Relaxed crystal structures

Mg4P6N12S (I-43m), relaxed in r2SCAN:
{"group": "I-43m", "cell": {"a": 8.285}, "sites": [["Mg", "8c", 0.1712, 0.1712, 0.1712], ["P", "12d", 0.25, 0.5, 0], ["N", "24g", 0.1427, 0.1427, 0.4173], ["S", "2a", 0, 0, 0]]}

Zn4P6N12Te (I-43m), relaxed in r2SCAN:
{"group": "I-43m", "cell": {"a": 8.3}, "sites": [["Zn", "8c", 0.1804, 0.1804, 0.1804], ["P", "12d", 0.25, 0.5, 0], ["N", "24g", 0.1423, 0.1423, 0.4172], ["Te", "2a", 0, 0, 0]]}

Ca4P6N12S (I-43m), relaxed in r2SCAN:
{"group": "I-43m", "cell": {"a": 8.663}, "sites": [["Ca", "8c", 0.1803, 0.1803, 0.1803], ["P", "12d", 0.25, 0.5, 0], ["N", "24g", 0.1503, 0.1503, 0.4499], ["S", "2a", 0, 0, 0]]}

Ca4P6N12Se (I-43m), relaxed in r2SCAN:
{"group": "I-43m", "cell": {"a": 8.702}, "sites": [["Ca", "8c", 0.1873, 0.1873, 0.1873], ["P", "12d", 0.25, 0.5, 0], ["N", "24g", 0.1511, 0.1511, 0.4546], ["Se", "2a", 0, 0, 0]]}

Sr4P6N12Se (I-43m), relaxed in r2SCAN:
{"group": "I-43m", "cell": {"a": 8.875}, "sites": [["Sr", "8c", 0.1928, 0.1928, 0.1928], ["P", "12d", 0.25, 0.5, 0], ["N", "24g", 0.1522, 0.1522, 0.4749], ["Se", "2a", 0, 0, 0]]}

Ca4P6N12Te (I-43m), relaxed in r2SCAN:
{"group": "I-43m", "cell": {"a": 8.767}, "sites": [["Ca", "8c", 0.2015, 0.2015, 0.2015], ["P", "12d", 0.25, 0.5, 0], ["N", "24g", 0.1524, 0.1524, 0.4641], ["Te", "2a", 0, 0, 0]]}

Sr4P6N12S (I-43m), relaxed in r2SCAN:
{"group": "I-43m", "cell": {"a": 8.845}, "sites": [["Sr", "8c", 0.1858, 0.1858, 0.1858], ["P", "12d", 0.25, 0.5, 0], ["N", "24g", 0.1521, 0.1521, 0.4701], ["S", "2a", 0, 0, 0]]}

Sr4P6ON12 (I-43m), relaxed in r2SCAN:
{"group": "I-43m", "cell": {"a": 8.692}, "sites": [["Sr", "8c", 0.1606, 0.1606, 0.1606], ["P", "12d", 0.25, 0.5, 0], ["N", "24g", 0.1501, 0.1501, 0.4515], ["O", "2a", 0, 0, 0]]}

Ca4P6N12Te (I-43m), relaxed in PBEsol:
{"group": "I-43m", "cell": {"a": 8.767}, "sites": [["Ca", "8c", 0.2, 0.2, 0.2], ["P", "12d", 0.25, 0.5, 0], ["N", "24g", 0.1525, 0.1525, 0.4609], ["Te", "2a", 0, 0, 0]]}
